Relaxed crystal structures

NaRhS2 (R3m), relaxed in r2SCAN:
{"group": "R3m", "cell": {"a": 3.596, "c": 19.232}, "sites": [["Na", "3a", 0, 0, 0], ["Rh", "3a", 0, 0, 0.1679], ["S", "3a", 0, 0, 0.5637], ["S", "3a", 0, 0, 0.7719]]}

NaTaS2 (P63mc), relaxed in r2SCAN:
{"group": "P6_3mc", "cell": {"a": 3.388, "c": 14.278}, "sites": [["Na", "2b", "1/3", "2/3", 0], ["Ta", "2b", "1/3", "2/3", 0.2508], ["S", "2a", 0, 0, 0.1419], ["S", "2a", 0, 0, 0.3596]]}

InRhS2 (R3m), relaxed in PBE:
{"group": "R3m", "cell": {"a": 3.625, "c": 21.067}, "sites": [["In", "3a", 0, 0, 0], ["Rh", "3a", 0, 0, 0.1642], ["S", "3a", 0, 0, 0.5534], ["S", "3a", 0, 0, 0.7741]]}

RbIrS2 (R3m), relaxed in r2SCAN:
{"group": "R3m", "cell": {"a": 3.715, "c": 21.321}, "sites": [["Rb", "3a", 0, 0, 0], ["Ir", "3a", 0, 0, 0.17], ["S", "3a", 0, 0, 0.5551], ["S", "3a", 0, 0, 0.7837]]}

AgRhS2 (P-3m1), relaxed in r2SCAN:
{"group": "P-3m1", "cell": {"a": 3.595, "c": 6.15}, "sites": [["Rh", "1a", 0, 0, 0], ["Ag", "1b", 0, 0, 0.5], ["S", "2d", "1/3", "2/3", 0.1971]]}

CsIrS2 (P-3m1), relaxed in PBE:
{"group": "P-3m1", "cell": {"a": 3.771, "c": 7.514}, "sites": [["Ir", "1a", 0, 0, 0], ["Cs", "1b", 0, 0, 0.5], ["S", "2d", "1/3", "2/3", 0.145]]}

NaIrS2 (P-3m1), relaxed in PBE:
{"group": "P-3m1", "cell": {"a": 3.671, "c": 6.303}, "sites": [["Ir", "1a", 0, 0, 0], ["Na", "1b", 0, 0, 0.5], ["S", "2d", "1/3", "2/3", 0.1825]]}

AgIrS2 (R3m), relaxed in r2SCAN:
{"group": "R3m", "cell": {"a": 3.59, "c": 19.881}, "sites": [["Ir", "3a", 0, 0, 0], ["Ag", "3a", 0, 0, 0.1543], ["S", "3a", 0, 0, 0.2757], ["S", "3a", 0, 0, 0.728]]}

NaIrS2 (R3m), relaxed in r2SCAN:
{"group": "R3m", "cell": {"a": 3.633, "c": 19.051}, "sites": [["Na", "3a", 0, 0, 0], ["Ir", "3a", 0, 0, 0.168], ["S", "3a", 0, 0, 0.5626], ["S", "3a", 0, 0, 0.7733]]}

CsRhS2 (R3m), relaxed in PBE:
{"group": "R3m", "cell": {"a": 3.772, "c": 22.255}, "sites": [["Cs", "3a", 0, 0, 0], ["Rh", "3a", 0, 0, 0.1704], ["S", "3a", 0, 0, 0.5523], ["S", "3a", 0, 0, 0.7871]]}

AgRhS2 (P-31m), relaxed in r2SCAN:
{"group": "P-31m", "cell": {"a": 6.132, "c": 6.869}, "sites": [["Ag", "3f", 0.5, 0, 0], ["Rh", "1b", 0, 0, 0.5], ["Rh", "2d", "1/3", "2/3", 0.5], ["S", "6k", 0.3368, 0, 0.3232]]}
